Relaxed point defects in In3AsO7 (C2221)

Each is one defect in a periodic cell, named by the atoms that it adds and removes. Nearby atoms may have rearranged, and its site needn't be the most stable one. Unless it was free, the lattice is the bulk crystal's, which may come from another functional.

One interstitial In atom (As8In25O56, charge +3), loosely relaxed in r2SCAN:
89
Lattice="-7.1255 0 7.0185 -7.1255 0 -7.0185 0 -9.9963 7.0185" pbc="T T T"
O -7.181 -1.429 -5.262
O -9.435 -1.329 -3.73
As -7.103 -4.972 -3.497
In -7.292 -0.052 -3.545
As -10.634 -0.016 -3.536
O -5.194 -1.058 -3.405
O -6.675 -5.182 -1.764
In -5.567 -2.545 -1.76
O -10.423 -0.367 -1.774
In -9.16 -2.372 -1.697
O -7.323 -1.305 -1.694
O -3.281 -0.348 -1.741
O -8.656 -3.972 -0.245
O -8.099 -6.487 -0.064
O -12.316 -1.066 -0.104
As -7.112 -5.017 -0.014
O -6.128 -3.524 0.048
O -4.928 -1.204 0.029
In -0.157 -0.051 0.029
As -3.502 -0.014 0.022
O -5.571 -6.018 0.234
O -2.293 -1.322 0.213
O -9.768 -1.44 0.289
In -8.79 -3.035 1.746
O -7.249 -1.455 1.75
In -8.828 -0.137 1.749
O -6.953 -8.712 1.755
In -5.107 -7.599 1.757
In -8.691 -7.45 1.752
O -3.337 -6.386 1.751
O -10.472 -6.349 1.763
O -7.515 -4.829 1.752
O -10.795 -3.692 1.752
O -3.596 -3.711 1.763
In -1.692 -2.749 1.751
In -5.346 -2.518 1.754
In -12.413 -2.335 1.758
O -9.78 -1.437 3.219
O -12.85 -6.193 3.282
O -5.582 -6.03 3.269
O -13 -3.659 3.419
O -9.261 -8.818 3.505
In -10.808 -4.961 3.52
As -7.114 -5.025 3.515
In -3.463 -5.035 3.524
O -6.146 -3.525 3.46
O -4.933 -1.21 3.47
As -3.749 -9.973 3.608
O -8.12 -6.484 3.569
O -1.217 -6.313 3.638
O -4.69 -8.51 3.747
O -8.68 -3.982 3.743
O -1.372 -3.797 3.728
O -7.048 -8.585 5.186
In -5.449 -7.177 5.223
O -10.623 -6.296 5.214
O -3.767 -3.6 5.199
In -9.16 -2.375 5.208
O -7.326 -1.312 5.202
In -8.925 -7.577 5.257
In -1.804 -7.583 5.272
In -12.576 -7.177 5.298
O -3.497 -6.299 5.324
O -6.68 -5.193 5.269
O -10.897 -3.595 5.328
In -5.562 -2.545 5.26
In -6.629 -9.872 6.8
O -4.758 -8.677 6.776
O -11.819 -8.513 6.775
O -8.523 -3.833 6.795
As -10.876 -9.975 6.913
O -8.286 -6.359 6.894
O -2.13 -8.818 7.027
In -10.631 -5.023 7.013
As -7.109 -4.977 7.003
In -3.713 -4.949 7.007
O -9.271 -8.903 7.072
O -5.891 -3.653 7.102
O -5.701 -6.178 7.25
O -11.089 -9.712 8.767
O -3.818 -9.619 8.771
O -6.971 -8.726 8.766
In -5.029 -7.615 8.769
In -8.584 -7.218 8.777
O -7.551 -4.904 8.772
O -9.27 -8.895 10.459
In -6.639 -9.879 10.732
O -4.761 -8.68 10.764
O -7.055 -8.585 12.346

One interstitial In atom (As8In25O56, charge +1), loosely relaxed in r2SCAN:
89
Lattice="-7.1255 0 7.0185 -7.1255 0 -7.0185 0 -9.9963 7.0185" pbc="T T T"
O -7.394 -1.3 -5.22
O -5.091 -1.048 -3.598
O -6.295 -3.499 -3.12
In -8.925 -2.495 -1.942
O -7.102 -5.579 -1.754
O -10.969 -0.443 -1.765
In -5.333 -2.228 -1.663
O -7.262 -1.235 -1.74
O -3.657 -0.392 -1.749
O -8.52 -3.893 -0.324
O -5.971 -3.586 -0.1
As -7.102 -4.989 -0.025
In -3.573 -4.978 0.009
In -11.142 -3.266 0.01
As -10.733 -0.045 -0.002
In -10.25 -5.648 0.07
O -9.7 -1.577 0.087
O -2.562 -1.455 0.128
O -8.253 -6.482 0.155
O -5.634 -6.071 0.175
O -12.186 -1.181 0.245
O -5.09 -0.927 0.17
O -3.375 -6.383 1.717
O -7.465 -4.609 1.725
O -3.755 -3.673 1.713
In -1.873 -2.662 1.726
In -5.496 -2.466 1.678
O -7.352 -1.386 1.688
O -6.918 -8.694 1.767
In -8.842 -7.832 1.85
In -5.14 -7.548 1.752
In -8.883 -2.759 1.871
O -10.454 -6.507 1.977
In -12.903 -2.564 2.053
O -10.947 -3.442 2.186
O -5.147 -0.915 3.194
O -5.612 -6.026 3.266
O -8.179 -6.481 3.431
O -12.664 -5.971 3.394
In -3.626 -4.97 3.44
O -9.503 -1.35 3.416
O -2.553 -1.441 3.357
In -7.286 -0.002 3.442
As -10.673 -9.961 3.515
As -3.562 -9.97 3.519
As -7.138 -5.023 3.49
O -6.117 -3.535 3.478
In -7 -9.884 3.576
O -4.71 -8.571 3.638
O -11.663 -8.479 3.638
In -10.638 -5.023 3.602
O -1.6 -4.058 3.57
O -9.106 -8.995 3.785
O -8.648 -3.974 3.771
O -3.791 -3.346 4.914
In -5.515 -2.158 4.943
O -3.335 -6.37 5.074
In -1.496 -7.464 5.174
O -6.877 -5.414 5.249
O -6.895 -8.56 5.349
In -8.719 -7.453 5.299
In -12.412 -7.308 5.263
In -5.301 -7.224 5.271
O -10.518 -6.316 5.342
O -10.886 -3.598 5.297
In -9.115 -2.431 5.304
O -7.35 -1.24 5.253
O -9.205 -9.014 6.825
O -1.93 -8.974 6.807
O -6.148 -3.436 6.781
O -11.868 -8.639 6.908
O -4.46 -8.408 6.909
O -8.64 -3.938 6.888
In -14.164 -9.969 7.011
In -7.138 -9.975 7.016
As -3.497 -9.92 7.014
As -7.096 -4.984 7.008
O -8.212 -6.404 7.138
O -5.635 -6.081 7.235
O -6.977 -8.701 8.744
In -8.889 -7.7 8.712
O -10.576 -9.584 8.769
O -3.307 -9.51 8.782
In -5.208 -7.518 8.826
O -7.041 -4.463 8.787
O -8.057 -6.512 10.27
As -7.127 -5.035 10.536
O -9.209 -8.862 10.646
O -6.883 -8.646 12.201

One interstitial In atom (As8In25O56, charge +2, atomic moments summing to 0.8 μB), loosely relaxed in r2SCAN:
89
Lattice="-7.1255 0 7.0185 -7.1255 0 -7.0185 0 -9.9963 7.0185" pbc="T T T"
O -7.18 -1.419 -5.264
O -9.433 -1.333 -3.721
As -7.106 -4.972 -3.497
As -10.63 -0.014 -3.534
In -7.287 -0.047 -3.543
O -5.183 -1.073 -3.404
O -6.681 -5.169 -1.762
In -5.573 -2.548 -1.758
O -10.406 -0.341 -1.768
In -9.157 -2.367 -1.695
O -7.323 -1.31 -1.702
O -3.277 -0.336 -1.742
O -8.663 -3.971 -0.234
O -8.114 -6.484 -0.076
O -12.317 -1.066 -0.114
As -7.117 -5.018 -0.013
O -4.928 -1.213 0.016
As -3.502 -0.016 0.023
In -0.137 -0.044 0.026
O -6.124 -3.529 0.056
O -5.576 -6.021 0.229
O -2.303 -1.333 0.208
O -9.76 -1.438 0.291
In -8.681 -7.446 1.749
O -3.336 -6.372 1.747
In -8.812 -0.126 1.748
O -6.944 -8.703 1.751
In -5.101 -7.595 1.76
O -10.469 -6.356 1.76
O -7.523 -4.846 1.753
O -10.796 -3.699 1.751
O -3.6 -3.702 1.76
In -8.79 -3.029 1.759
In -1.691 -2.744 1.751
In -5.341 -2.501 1.754
In -12.414 -2.335 1.756
O -7.243 -1.461 1.76
O -9.755 -1.431 3.219
O -12.82 -6.176 3.293
O -5.573 -6.027 3.275
O -13.021 -3.644 3.415
O -6.136 -3.526 3.448
O -9.253 -8.819 3.491
In -10.815 -4.971 3.518
As -7.111 -5.023 3.516
In -3.461 -5.023 3.52
O -4.93 -1.211 3.493
As -3.75 -9.973 3.606
O -8.111 -6.488 3.573
O -1.192 -6.332 3.641
O -4.714 -8.519 3.745
O -8.677 -3.988 3.743
O -1.396 -3.812 3.721
O -7.051 -8.589 5.187
In -5.451 -7.178 5.229
O -10.622 -6.303 5.221
O -3.767 -3.601 5.211
In -9.159 -2.374 5.208
O -7.326 -1.316 5.205
In -8.927 -7.586 5.258
In -1.809 -7.599 5.265
In -12.579 -7.179 5.298
O -3.495 -6.301 5.31
O -6.675 -5.173 5.268
O -10.9 -3.599 5.314
In -5.571 -2.552 5.259
In -6.634 -9.875 6.807
O -4.756 -8.675 6.78
O -11.844 -8.518 6.781
O -8.542 -3.844 6.804
As -10.877 -9.97 6.921
O -8.274 -6.366 6.885
O -2.129 -8.821 7.038
In -10.634 -5.011 7.009
As -7.11 -4.979 7.002
In -3.702 -4.958 7.005
O -9.294 -8.885 7.084
O -5.905 -3.641 7.106
O -5.689 -6.171 7.239
O -11.096 -9.729 8.768
O -3.837 -9.647 8.772
O -6.968 -8.71 8.772
In -5.038 -7.616 8.767
In -8.582 -7.212 8.772
O -7.546 -4.918 8.771
O -9.293 -8.881 10.45
In -6.641 -9.884 10.722
O -4.758 -8.682 10.765
O -7.055 -8.591 12.345

O in place of one As atom (As7In24O57, charge +1, atomic moments summing to 1.8 μB), loosely relaxed in r2SCAN:
88
Lattice="-7.1255 0 7.0185 -7.1255 0 -7.0185 0 -9.9963 7.0185" pbc="T T T"
O -7.025 -1.434 -5.354
O -9.136 -1.047 -3.78
O -4.804 -1.298 -3.72
In -7.042 -0.054 -3.522
O -8.167 -3.535 -3.328
O -10.656 -0.77 -1.864
In -5.209 -2.45 -1.81
In -8.947 -2.264 -1.809
O -6.985 -1.318 -1.781
O -3.474 -0.505 -1.763
O -7.175 -5.49 -1.749
O -5.592 -3.979 -0.196
O -8.204 -3.533 -0.164
As -7.116 -5.017 0.003
In -6.865 -0.025 -0.005
As -3.601 -0.009 -0.006
O -4.853 -1.319 0.11
O -8.952 -0.871 0.093
O -6.012 -6.522 0.156
O -8.64 -6.053 0.2
O -2.213 -1.197 0.196
O -11.97 -1.063 0.15
O -3.704 -6.368 1.712
O -7.008 -4.539 1.744
O -10.6 -3.626 1.66
In -5.382 -2.74 1.693
In -8.74 -2.578 1.735
O -7.25 -8.694 1.816
In -5.316 -7.734 1.833
In -9.097 -7.603 1.798
O -10.829 -6.36 1.819
O -3.457 -3.714 1.776
In -12.542 -2.726 1.781
In -1.638 -2.625 1.777
O -7.009 -1.408 1.78
O -4.697 -1.434 3.198
O -8.561 -6.139 3.32
O -9.296 -1.111 3.25
O -5.9 -6.325 3.369
O -1.568 -6.009 3.37
As -3.579 -9.919 3.502
As -7.12 -4.994 3.501
In -3.686 -5.028 3.511
As -0.033 -4.989 3.5
In -10.586 -4.938 3.489
As -3.572 -0.068 3.508
O -12.717 -3.97 3.638
O -8.373 -3.675 3.614
O -9.633 -8.611 3.72
O -5.714 -3.849 3.695
O -5.053 -8.866 3.84
In -12.649 -7.322 5.185
In -8.864 -7.286 5.212
O -10.571 -3.591 5.227
In -8.943 -2.302 5.206
In -5.195 -2.323 5.175
O -7.092 -1.278 5.216
O -7.254 -8.608 5.269
In -5.543 -7.36 5.288
In -1.747 -7.228 5.318
O -10.788 -6.296 5.27
O -3.691 -6.311 5.283
O -7.212 -5.479 5.26
O -3.459 -3.622 5.272
O -4.98 -8.811 6.84
O -5.715 -3.772 6.827
O -8.4 -3.691 6.836
O -2.323 -8.682 6.887
O -9.325 -8.643 6.912
In -0.392 -9.96 7.02
O -9.928 -9.848 6.953
In -10.575 -4.984 7.022
As -7.147 -4.986 7.013
In -3.671 -4.999 7.002
O -12.484 -9.834 7.09
O -5.885 -6.278 7.188
O -8.558 -6.198 7.199
O -3.67 -9.479 8.767
O -7.223 -8.696 8.754
In -5.33 -7.699 8.803
O -7.109 -4.496 8.761
O -10.765 -9.185 8.914
In -9.092 -7.599 8.901
O -6.122 -6.44 10.329
In -7.223 -9.924 10.547
O -5.085 -8.954 10.763
O -9.354 -8.67 10.835
O -7.197 -8.539 12.386

O in place of one As atom (As7In24O57, charge +3, atomic moments summing to 1.8 μB), loosely relaxed in r2SCAN:
88
Lattice="-7.1255 0 7.0185 -7.1255 0 -7.0185 0 -9.9963 7.0185" pbc="T T T"
O -7.01 -1.391 -5.243
O -9.23 -1.123 -3.73
As -7.132 -4.964 -3.482
As -10.702 -0.032 -3.443
As -3.531 -0.024 -3.388
O -8.079 -3.482 -3.327
In -5.184 -2.48 -1.802
In -8.926 -2.26 -1.812
O -6.908 -1.29 -1.832
O -10.734 -0.672 -1.779
O -7.161 -5.45 -1.745
O -3.495 -0.504 -1.717
O -5.61 -3.944 -0.182
O -8.224 -3.496 -0.153
As -7.147 -4.977 -0.006
O -8.88 -0.868 0.033
In -6.736 -0.108 0.006
O -6.055 -6.462 0.124
As -3.547 -0.002 0.059
O -8.667 -6.028 0.159
O -12.253 -1.345 0.163
O -4.777 -1.325 0.165
O -2.148 -1.173 0.208
O -11.633 -0.223 0.442
O -3.695 -6.439 1.717
O -7.014 -4.551 1.75
O -10.568 -3.624 1.669
In -5.347 -2.76 1.721
O -7.342 -8.655 1.805
In -9.141 -7.569 1.773
In -5.446 -7.596 1.794
O -10.845 -6.33 1.828
O -3.446 -3.741 1.795
In -12.564 -2.805 1.831
In -8.747 -2.55 1.762
In -1.62 -2.64 1.78
O -6.979 -1.453 1.761
O -4.803 -1.332 3.24
O -8.567 -6.132 3.315
O -11.663 -1.439 3.253
O -9.153 -1.002 3.295
O -5.912 -6.329 3.413
O -1.606 -5.938 3.443
In -7.247 -9.976 3.502
O -5.04 -8.982 3.489
In -3.716 -5.059 3.515
As -7.14 -4.98 3.504
In -10.532 -4.915 3.506
In -7.006 -0.018 3.486
O -2.544 -8.542 3.611
O -8.385 -3.656 3.621
O -12.66 -4.011 3.657
O -5.722 -3.854 3.692
O -9.505 -8.674 3.778
In -12.688 -7.329 5.197
In -8.841 -7.244 5.216
O -3.431 -3.618 5.227
In -5.169 -2.366 5.162
O -7.253 -8.609 5.339
In -5.515 -7.418 5.265
In -1.798 -7.26 5.29
O -10.791 -6.327 5.28
O -3.72 -6.322 5.298
O -7.26 -5.46 5.254
O -10.537 -3.592 5.281
In -8.877 -2.332 5.261
O -7.043 -1.281 5.26
O -4.932 -8.829 6.824
O -5.677 -3.828 6.829
O -9.437 -9.55 6.905
O -2.309 -8.68 6.864
O -8.35 -3.691 6.87
In -0.311 -9.934 7.018
In -10.647 -5.012 7.03
As -7.109 -4.988 7
In -3.607 -4.963 6.995
O -12.413 -9.112 7.098
O -5.937 -6.337 7.156
O -8.586 -6.218 7.168
O -9.806 -9.116 8.093
O -7.166 -8.726 8.73
O -3.608 -9.445 8.808
In -5.323 -7.657 8.787
O -7.107 -4.533 8.771
In -8.849 -7.362 8.94
O -6.22 -6.477 10.326
O -5.018 -8.861 10.759
O -7.283 -8.573 12.246

O in place of one As atom (As7In24O57, charge -1), loosely relaxed in r2SCAN:
88
Lattice="-7.1255 0 7.0185 -7.1255 0 -7.0185 0 -9.9963 7.0185" pbc="T T T"
O -6.881 -1.39 -5.296
O -9.178 -1.076 -3.866
O -8.177 -3.529 -3.448
In -8.916 -2.282 -1.86
O -10.588 -0.775 -1.897
O -7.435 -5.418 -1.759
O -3.53 -0.434 -1.76
In -5.155 -2.353 -1.735
O -7.044 -1.243 -1.724
O -5.726 -3.84 -0.212
O -8.378 -3.575 -0.153
As -7.206 -4.959 -0.015
In -3.648 -5.028 -0.005
In -10.614 -4.931 -0.016
O -6.037 -6.293 0.127
O -2.011 -0.985 0.126
O -8.673 -6.074 0.215
O -4.562 -1.439 0.155
O -11.611 -1.527 0.286
O -9.381 -1.257 0.306
O -10.621 -0.587 0.282
O -7.044 -1.384 1.588
In -5.41 -7.758 1.689
O -3.751 -6.439 1.7
O -3.427 -3.708 1.7
In -5.377 -2.702 1.673
In -1.593 -2.553 1.678
O -7.407 -8.674 1.78
In -9.166 -7.571 1.806
O -10.9 -6.376 1.789
O -7.145 -4.471 1.752
O -10.538 -3.752 1.85
In -12.493 -2.828 1.858
In -8.712 -2.658 1.874
O -1.521 -6.043 3.246
O -4.814 -1.367 3.199
O -6.007 -6.395 3.28
O -8.662 -6.043 3.397
In -3.627 -5.049 3.427
O -11.709 -1.485 3.35
O -9.119 -1.056 3.414
In -7.179 -9.982 3.456
O -13.134 -6.406 3.474
As -7.118 -4.999 3.516
As -0.018 -5.002 3.526
In -7.006 -0.081 3.494
As -10.683 -0.008 3.51
As -3.572 -0.049 3.513
O -5.102 -8.982 3.598
O -2.572 -8.507 3.633
In -10.761 -5.062 3.581
O -5.598 -3.923 3.609
O -9.607 -8.629 3.726
O -8.159 -3.551 3.748
O -12.751 -3.936 3.796
O -7.23 -8.537 5.038
In -5.507 -7.419 5.227
In -1.826 -7.255 5.235
O -3.733 -6.276 5.246
O -3.373 -3.661 5.152
In -5.082 -2.404 5.166
In -12.669 -7.545 5.349
In -8.918 -7.317 5.314
O -10.86 -6.36 5.315
O -7.1 -5.462 5.257
O -10.505 -3.61 5.32
In -8.865 -2.261 5.296
O -6.879 -1.308 5.285
O -5.147 -8.938 6.829
O -2.564 -8.491 6.844
O -5.501 -3.924 6.837
O -12.472 -8.888 6.95
O -9.025 -8.602 6.928
O -8.041 -3.463 6.872
As -3.598 -9.937 7.014
In -0.035 -9.936 7.006
In -7.279 -9.804 6.984
As -7.08 -4.983 7.009
O -6.079 -6.465 7.176
O -8.658 -5.895 7.191
In -9.059 -7.583 8.724
O -10.624 -9.505 8.792
O -3.678 -9.455 8.772
In -5.379 -7.692 8.821
O -6.873 -4.553 8.784
O -7.205 -8.692 8.934
O -5.043 -8.948 10.779
O -7.402 -8.624 12.18

O in place of one As atom (As7In24O57, charge -3), loosely relaxed in r2SCAN:
88
Lattice="-7.1255 0 7.0185 -7.1255 0 -7.0185 0 -9.9963 7.0185" pbc="T T T"
O -7.003 -1.386 -5.107
O -9.275 -1.153 -3.845
O -8.159 -3.529 -3.391
O -10.741 -0.913 -1.933
In -5.143 -2.356 -1.811
In -8.955 -2.237 -1.831
O -6.985 -1.284 -1.823
O -7.324 -5.418 -1.738
O -3.518 -0.482 -1.748
O -5.751 -3.762 -0.245
O -8.4 -3.55 -0.131
In -3.704 -5.083 0.027
In -10.603 -4.965 -0.017
As -7.166 -4.914 0
O -8.99 -0.813 0.016
In -13.791 -0.16 0.043
O -12.177 -1.577 0.14
O -5.914 -6.193 0.16
O -8.599 -6.079 0.232
O -4.731 -1.355 0.153
O -2.091 -1.096 0.171
O -7.052 -1.447 1.633
In -5.319 -7.822 1.746
O -10.538 -3.689 1.75
O -3.476 -3.731 1.73
In -5.401 -2.732 1.697
In -1.607 -2.605 1.696
O -7.309 -8.697 1.751
In -9.142 -7.666 1.776
O -10.87 -6.374 1.783
O -3.745 -6.419 1.799
O -7.038 -4.453 1.755
In -12.508 -2.739 1.769
In -8.859 -2.424 1.774
O -4.952 -1.302 3.146
O -5.983 -6.376 3.336
O -8.632 -6.113 3.276
O -1.537 -6.03 3.326
O -11.658 -1.492 3.328
O -9.121 -0.991 3.377
In -7.287 -9.935 3.507
As -3.596 -9.937 3.497
In -3.659 -5.071 3.505
As -7.157 -4.995 3.496
As -0.012 -4.992 3.516
In -10.601 -4.937 3.533
In -6.98 -0.069 3.517
As -3.622 -0.114 3.526
O -12.695 -3.966 3.704
O -5.695 -3.898 3.713
O -8.363 -3.633 3.652
O -5.18 -8.997 3.757
O -9.522 -8.724 3.759
O -2.582 -8.48 3.851
O -7.279 -8.572 5.221
O -10.818 -6.303 5.231
O -7.315 -5.52 5.242
O -3.373 -3.7 5.163
O -6.991 -1.339 5.212
In -12.674 -7.448 5.319
In -5.509 -7.44 5.257
In -1.746 -7.285 5.335
In -8.891 -7.244 5.262
O -3.717 -6.321 5.318
In -5.144 -2.457 5.289
In -8.9 -2.237 5.282
O -10.52 -3.603 5.367
O -9.844 -9.674 6.657
O -5.541 -4.204 6.766
O -5.061 -8.894 6.861
O -12.303 -8.712 6.894
O -2.517 -8.54 6.875
O -8.055 -3.507 6.852
In -6.961 -9.968 6.999
As -3.542 -9.992 7.029
O -9.142 -8.491 7.003
As -7.135 -5.058 7.019
O -6.228 -6.6 7.182
O -8.725 -5.976 7.237
O -3.637 -9.472 8.791
In -5.371 -7.687 8.83
O -6.965 -4.55 8.774
O -10.737 -9.411 8.878
O -7.22 -8.742 8.881
In -9.144 -7.684 8.954
O -6.083 -6.444 10.445
O -4.995 -8.89 10.764
O -7.304 -8.64 12.222

O in place of one As atom (As7In24O57, charge +2, atomic moments summing to 2.6 μB), loosely relaxed in r2SCAN:
88
Lattice="-7.1255 0 7.0185 -7.1255 0 -7.0185 0 -9.9963 7.0185" pbc="T T T"
O -7.009 -1.426 -5.395
O -9.134 -1.048 -3.778
O -4.809 -1.307 -3.735
In -7.045 -0.043 -3.519
O -8.16 -3.534 -3.341
O -10.66 -0.787 -1.859
In -5.217 -2.459 -1.8
In -8.936 -2.279 -1.817
O -6.983 -1.315 -1.788
O -3.467 -0.493 -1.769
O -7.187 -5.504 -1.749
O -5.602 -3.986 -0.196
O -8.214 -3.542 -0.166
As -7.131 -5.022 0.003
In -6.86 -0.017 -0.011
As -3.615 -0.003 -0.005
O -4.858 -1.314 0.104
O -8.926 -0.893 0.088
O -6.016 -6.528 0.152
O -8.645 -6.064 0.196
O -2.227 -1.19 0.196
O -11.972 -1.123 0.158
O -3.696 -6.361 1.706
O -7.025 -4.549 1.743
O -10.604 -3.629 1.664
In -5.38 -2.742 1.68
In -8.737 -2.591 1.741
O -7.244 -8.696 1.79
In -9.104 -7.596 1.799
O -10.831 -6.357 1.831
O -3.456 -3.707 1.772
In -12.571 -2.792 1.824
In -1.641 -2.616 1.768
O -7.007 -1.413 1.787
In -5.349 -7.655 1.874
O -4.696 -1.422 3.189
O -9.301 -1.09 3.237
O -8.559 -6.137 3.325
O -5.9 -6.307 3.396
O -1.573 -6.007 3.367
As -3.608 -9.93 3.503
As -7.128 -4.983 3.503
In -3.662 -5.023 3.506
As -0.038 -4.996 3.504
In -10.564 -4.937 3.497
As -3.568 -0.059 3.508
O -8.375 -3.663 3.622
O -9.618 -8.618 3.725
O -12.718 -3.993 3.665
O -5.718 -3.845 3.663
O -5.076 -8.874 3.843
In -5.2 -2.368 5.116
In -12.662 -7.299 5.176
In -8.864 -7.281 5.216
O -10.57 -3.579 5.23
In -8.94 -2.289 5.211
O -7.253 -8.597 5.269
In -5.542 -7.352 5.298
In -1.762 -7.241 5.309
O -10.786 -6.296 5.273
O -3.688 -6.309 5.279
O -7.212 -5.456 5.259
O -3.456 -3.626 5.257
O -7.065 -1.265 5.254
O -4.985 -8.805 6.841
O -8.4 -3.683 6.839
O -5.714 -3.742 6.819
O -9.892 -9.879 6.949
O -9.308 -8.671 6.911
O -2.336 -8.677 6.883
In -0.43 -9.943 7.031
In -10.586 -4.975 7.015
As -7.141 -4.969 7.004
In -3.667 -4.999 7.002
O -5.87 -6.252 7.184
O -8.548 -6.196 7.194
O -12.322 -9.91 7.263
O -3.672 -9.469 8.77
O -7.218 -8.699 8.757
In -5.329 -7.689 8.797
O -7.092 -4.492 8.76
O -10.843 -9.17 8.885
In -9.065 -7.564 8.878
O -6.145 -6.454 10.323
In -7.183 -9.947 10.534
O -5.078 -8.952 10.784
O -9.415 -8.642 10.774
O -7.201 -8.565 12.398

O in place of one As atom (As7In24O57, charge +4, atomic moments summing to 0.9 μB), loosely relaxed in r2SCAN:
88
Lattice="-7.1255 0 7.0185 -7.1255 0 -7.0185 0 -9.9963 7.0185" pbc="T T T"
O -7.013 -1.382 -5.24
O -9.233 -1.072 -3.701
As -7.126 -4.963 -3.489
As -3.519 -0.027 -3.385
O -8.197 -3.544 -3.34
O -10.311 -0.485 -1.87
In -5.184 -2.475 -1.779
In -8.862 -2.324 -1.77
O -6.947 -1.284 -1.801
O -7.115 -5.414 -1.746
O -3.467 -0.516 -1.715
O -5.577 -3.949 -0.146
O -8.186 -3.508 -0.13
O -11.537 -0.121 -0.087
As -7.122 -4.97 0.002
O -12.15 -1.307 0.013
In -6.737 -0.091 0.013
As -3.571 -0.001 0.039
O -6.067 -6.466 0.146
O -8.664 -6.02 0.127
O -4.804 -1.335 0.135
O -2.176 -1.168 0.246
O -9.132 -1.114 0.218
In -9.063 -7.47 1.746
O -3.692 -6.422 1.748
O -10.565 -3.651 1.712
In -5.32 -2.734 1.746
O -6.968 -1.421 1.749
O -7.307 -8.655 1.772
In -5.419 -7.592 1.804
O -10.854 -6.352 1.767
O -7.051 -4.548 1.76
O -3.418 -3.712 1.778
In -12.52 -2.728 1.789
In -1.592 -2.652 1.765
In -8.698 -2.64 1.841
O -8.677 -5.983 3.335
O -11.664 -1.419 3.252
O -9.135 -1.004 3.324
O -6.108 -6.457 3.397
O -4.782 -1.344 3.371
In -7.202 -9.943 3.507
O -5.043 -8.983 3.507
O -1.542 -6.006 3.45
In -10.715 -4.994 3.497
As -7.134 -4.989 3.514
In -3.563 -4.994 3.524
In -7.029 -0.032 3.507
O -9.535 -8.557 3.594
O -2.56 -8.54 3.627
O -12.727 -3.915 3.634
O -5.585 -3.991 3.651
O -8.138 -3.523 3.698
In -5.272 -2.502 5.143
In -12.732 -7.313 5.223
In -8.872 -7.227 5.154
O -10.54 -3.62 5.215
O -7.311 -8.613 5.345
In -5.546 -7.393 5.253
In -1.841 -7.28 5.306
O -10.822 -6.352 5.309
O -3.736 -6.289 5.265
O -7.228 -5.466 5.267
O -3.431 -3.566 5.291
In -8.899 -2.331 5.279
O -7.05 -1.28 5.305
O -4.944 -8.822 6.763
O -2.329 -8.687 6.911
O -5.7 -3.82 6.864
O -8.381 -3.712 6.871
In -0.337 -9.945 7.03
O -12.447 -9.081 6.981
In -10.633 -5.004 7.025
As -7.139 -5.011 7.014
In -3.639 -4.975 7.011
O -9.229 -9.731 7.219
O -5.943 -6.332 7.166
O -8.605 -6.242 7.159
O -9.94 -9.238 8.236
O -3.792 -9.494 8.777
O -7.176 -8.711 8.752
In -5.333 -7.664 8.773
O -7.14 -4.546 8.775
In -8.889 -7.405 8.92
O -6.087 -6.403 10.337
As -3.6 -9.941 10.514
O -5.034 -8.871 10.817
O -7.32 -8.569 12.233

O in place of one As atom (As7In24O57, charge -2, atomic moments summing to 0.9 μB), loosely relaxed in r2SCAN:
88
Lattice="-7.1255 0 7.0185 -7.1255 0 -7.0185 0 -9.9963 7.0185" pbc="T T T"
O -6.877 -1.381 -5.296
O -9.162 -1.071 -3.882
O -8.158 -3.517 -3.43
In -8.926 -2.261 -1.856
O -10.589 -0.739 -1.94
O -7.384 -5.433 -1.758
In -5.148 -2.34 -1.751
O -3.5 -0.45 -1.756
O -7.037 -1.245 -1.73
O -5.708 -3.849 -0.22
O -8.372 -3.614 -0.163
In -7.141 -9.95 -0.013
As -7.18 -4.971 -0.012
In -3.63 -5.016 0.002
In -10.589 -4.91 -0.022
O -6.018 -6.308 0.143
O -4.555 -1.453 0.147
O -2.004 -0.986 0.135
O -8.651 -6.09 0.216
O -11.618 -1.668 0.187
O -9.364 -1.326 0.23
O -10.629 -0.679 0.255
O -7.04 -1.385 1.574
In -5.361 -7.809 1.706
O -3.757 -6.415 1.719
O -7.117 -4.475 1.75
O -3.421 -3.697 1.711
In -5.379 -2.703 1.669
In -1.577 -2.561 1.684
O -7.382 -8.674 1.785
In -9.151 -7.57 1.802
O -10.9 -6.382 1.76
In -12.47 -2.794 1.84
O -10.528 -3.754 1.85
In -8.719 -2.634 1.86
O -4.846 -1.355 3.189
O -6.004 -6.401 3.294
O -1.512 -6.031 3.257
O -8.666 -6.032 3.377
In -3.644 -5.058 3.441
O -11.702 -1.453 3.35
O -9.11 -1.019 3.386
In -7.187 -9.968 3.475
As -3.564 -9.936 3.514
O -13.107 -6.39 3.456
As -7.121 -5.003 3.512
As -0.013 -4.997 3.517
In -7.012 -0.075 3.495
As -3.573 -0.041 3.493
In -10.787 -5.073 3.565
O -5.599 -3.926 3.621
O -5.13 -8.968 3.706
O -9.597 -8.612 3.701
O -2.559 -8.463 3.74
O -8.154 -3.54 3.727
O -12.739 -3.923 3.775
O -7.258 -8.536 5.076
O -3.368 -3.653 5.132
In -5.079 -2.392 5.156
In -5.515 -7.418 5.25
In -8.933 -7.317 5.331
In -1.804 -7.241 5.27
O -10.864 -6.352 5.312
O -3.738 -6.264 5.277
O -7.144 -5.464 5.256
O -10.501 -3.61 5.306
In -8.875 -2.247 5.279
O -6.893 -1.312 5.279
In -12.662 -7.548 5.352
O -5.15 -8.948 6.84
O -5.519 -3.972 6.821
O -12.458 -8.898 6.935
O -9.062 -8.606 6.945
O -2.556 -8.497 6.86
O -8.06 -3.465 6.863
As -3.589 -9.949 7.009
In -7.321 -9.808 6.985
As -7.094 -4.986 7.011
O -6.13 -6.492 7.18
O -8.681 -5.899 7.202
O -3.675 -9.472 8.764
In -5.386 -7.7 8.809
In -9.112 -7.632 8.772
O -6.891 -4.535 8.779
O -10.716 -9.386 8.867
O -7.224 -8.691 8.935
O -5.041 -8.925 10.748
O -7.378 -8.623 12.196
